Computed properties of Ag2TlGaSSe3 (P1)

Ag2TlGaSSe3 was derived from Ag2In2SSe3 (C2; itself a constructed crystal) by replacing 50% of the In by Ga in an ordered pattern, then replacing In by Tl.

Method
Our DFT code relaxed the cell in r2SCAN, with our DFT code's soft PAW datasets, plane waves to 500 eV, Gaussian smearing of 0.02 eV. A copy was also relaxed with the hybrid HSE06 (our DFT code) and PBEsol (our DFT code).

Computing times, on virtual CPUs of a shared AMD EPYC server
Method | k-points | One run
r2SCAN (our DFT code) | 5×5×5 | 2.6 min on 1 CPU
r2SCAN (VASP) | 5×5×5 | not given
PBEsol (our DFT code) | 5×5×5 | 1.7 min on 1 CPU
r2SCAN-L (VASP) | 5×5×5 | not given
r2SCAN+D3(BJ)-ATM+SOC (our DFT code) | 5×5×5 | 2.7 min on 2 CPUs
r2SCANh (our DFT code) | 3×3×3 | 79 s on 2 CPUs
HSE06 (our DFT code) | 3×3×3 | 1.7 min on 1 CPU
One run is the wall time to compute the 8-atom cell from scratch, at fixed geometry with those k-points, plus any analysis of its bands, orbitals and charges, which differs between methods. Semilocal runs correct the energies, forces and stresses of r2SCANh (our DFT code) and HSE06 (our DFT code) for a coarse k-mesh, and a single run's time leaves them out.

Spin-orbit coupling is left out of the properties listed below, though the crystal holds Tl. The formation energy's elemental references include the S8 molecule. The HSE06 k-mesh is coarse, which can put its gap about 0.05 eV off.

Structure
{"space_group": "P1 (No. 1)", "abc_angstrom": [5.974, 6.069, 7.13], "angles": [115.05, 114.31, 90.2], "sites": [["S", "1a", 0.49, 0.7357, 0.0171], ["Se", "1a", 0.0297, 0.2762, 0.0195], ["Se", "1a", 0.2417, 0.9821, 0.4727], ["Se", "1a", 0.7367, 0.536, 0.4908], ["Ag", "1a", 0.8354, 0.1222, 0.2351], ["Ag", "1a", 0.1662, 0.8875, 0.7717], ["Ga", "1a", 0.3751, 0.6361, 0.2465], ["Tl", "1a", 0.6253, 0.3791, 0.7466]]}

Properties
Property | r2SCAN | HSE06 | PBEsol
Band gap (eV) | 0.24 | 0.82 | 0.00
Formation energy (eV/atom) | −0.407 | −0.427 | −0.293
Volume per atom (Å³) | 26.05 | 26.27 | 25.38
Bulk modulus (GPa) | n/a | n/a | 54
Harmonic-mean electron mass (m_e) | n/a | 0.094 | n/a

The r2SCAN gap is so narrow that the bands may be crossed or inverted.

Stability
At 0 K, r2SCAN finds no imaginary vibration at the zone centre.